Relaxed crystal structures

CuCl (Pa-3), relaxed in r2SCAN+rVV10:
{"group": "Pa-3", "cell": {"a": 6.472}, "sites": [["Cu", "8c", 0.619, 0.619, 0.619], ["Cl", "8c", 0.1562, 0.1562, 0.1562]]}

CuCl3 (P-1), relaxed in r2SCAN+rVV10:
{"group": "P-1", "cell": {"a": 3.839, "b": 5.591, "c": 8.816, "alpha": 94.51, "beta": 93.73, "gamma": 100.94}, "sites": [["Cu", "2i", 0.2062, 0.0408, 0.1725], ["Cl", "2i", 0.2143, 0.2349, 0.9612], ["Cl", "2i", 0.646, 0.3077, 0.2786], ["Cl", "2i", 0.203, 0.8239, 0.3588]]}

CuSeCl7 (P1), relaxed in r2SCAN+rVV10:
{"group": "P1", "cell": {"a": 6.119, "b": 6.552, "c": 5.986, "alpha": 74.81, "beta": 79.43, "gamma": 93.52}, "sites": [["Se", "1a", 0, 0, 0], ["Cu", "1a", 0.4513, 0.667, 0.1436], ["Cl", "1a", 0.2071, 0.2575, 0.0625], ["Cl", "1a", 0.6881, 0.04, 0.2337], ["Cl", "1a", 0.933, 0.1834, 0.6637], ["Cl", "1a", 0.1388, 0.7121, 0.3552], ["Cl", "1a", 0.3719, 0.854, 0.8126], ["Cl", "1a", 0.7719, 0.6296, 0.9419], ["Cl", "1a", 0.522, 0.4589, 0.4558]]}

CuCl (I-4), relaxed in r2SCAN+rVV10:
{"group": "I-4", "cell": {"a": 7.248, "c": 5.976}, "sites": [["Cu", "8g", 0.2102, 0.9318, 0.0959], ["Cl", "8g", 0.3577, 0.1927, 0.0253]]}

CuCl (I4/m), relaxed in r2SCAN+rVV10:
{"group": "I4/m", "cell": {"a": 9.899, "c": 3.593}, "sites": [["Cu", "8h", 0.1682, 0.0883, 0], ["Cl", "8h", 0.0896, 0.2884, 0]]}

CuSe (Pa-3), relaxed in r2SCAN+rVV10:
{"group": "Pa-3", "cell": {"a": 6.627}, "sites": [["Cu", "8c", 0.6153, 0.6153, 0.6153], ["Se", "8c", 0.1089, 0.1089, 0.1089]]}

CuSe2Cl (I212121), relaxed in r2SCAN+rVV10:
{"group": "I2_12_12_1", "cell": {"a": 12.194, "b": 4.33, "c": 7.232}, "sites": [["Cu", "4a", 0.1947, 0, 0.25], ["Cl", "4a", 0.3716, 0, 0.25], ["Se", "8d", 0.0895, 0.379, 0.3985]]}

Cu4SeCl4 (I-4), relaxed in r2SCAN+rVV10:
{"group": "I-4", "cell": {"a": 8.382, "c": 5.299}, "sites": [["Se", "2a", 0, 0, 0], ["Cu", "8g", 0.104, 0.1989, 0.2518], ["Cl", "8g", 0.1971, 0.4018, 0.0028]]}

Cu2Se (P43212), relaxed in r2SCAN+rVV10:
{"group": "P4_32_12", "cell": {"a": 4.316, "c": 9.889}, "sites": [["Cu", "8b", 0.4013, 0.108, 0.1039], ["Se", "4a", -0.079, -0.079, 0]]}

CuSe3Cl (C2/m), relaxed in r2SCAN+rVV10:
{"group": "C2/m", "cell": {"a": 17.302, "b": 7.375, "c": 3.999, "beta": 89.57}, "sites": [["Se", "4i", 0.1288, 0, 0.8865], ["Se", "8j", 0.0612, 0.242, 0.1458], ["Cu", "4i", 0.1334, 0.5, -0.0068], ["Cl", "4i", 0.2014, 0.5, 0.5049]]}

CuSeCl (C2/m), relaxed in r2SCAN+rVV10:
{"group": "C2/m", "cell": {"a": 20.436, "b": 3.833, "c": 3.58, "beta": 100.61}, "sites": [["Se", "4i", 0.0562, 0, 0.0877], ["Cu", "4i", 0.1241, 0.5, 0.1143], ["Cl", "4i", 0.189, 0.5, 0.6859]]}

CuSeCl7 (P1), relaxed in r2SCAN:
{"group": "P1", "cell": {"a": 6.249, "b": 7.243, "c": 6.042, "alpha": 71.81, "beta": 84.39, "gamma": 94.5}, "sites": [["Se", "1a", 0, 0, 0], ["Cu", "1a", 0.4551, 0.6827, 0.0764], ["Cl", "1a", 0.2096, 0.1956, 0.1188], ["Cl", "1a", 0.714, -0.0157, 0.2538], ["Cl", "1a", 0.9139, 0.2223, 0.6933], ["Cl", "1a", 0.1609, 0.6838, 0.2991], ["Cl", "1a", 0.3602, 0.9048, 0.774], ["Cl", "1a", 0.7618, 0.6906, 0.872], ["Cl", "1a", 0.535, 0.4421, 0.3554]]}
